Relaxed crystal structures

Li2NiN (P6/mmm), no spin, relaxed in r2SCAN:
{"group": "P6/mmm", "cell": {"a": 3.776, "c": 3.464}, "sites": [["N", "1a", 0, 0, 0], ["Ni", "1b", 0, 0, 0.5], ["Li", "2c", "1/3", "2/3", 0]]}

CaNiH3 (Pm-3m), relaxed in PBEsol:
{"group": "Pm-3m", "cell": {"a": 3.478}, "sites": [["Ca", "1a", 0, 0, 0], ["Ni", "1b", 0.5, 0.5, 0.5], ["H", "3c", 0, 0.5, 0.5]]}

MgNiH3 (Pm-3m), relaxed in PBEsol:
{"group": "Pm-3m", "cell": {"a": 3.314}, "sites": [["Mg", "1a", 0, 0, 0], ["Ni", "1b", 0.5, 0.5, 0.5], ["H", "3c", 0, 0.5, 0.5]]}
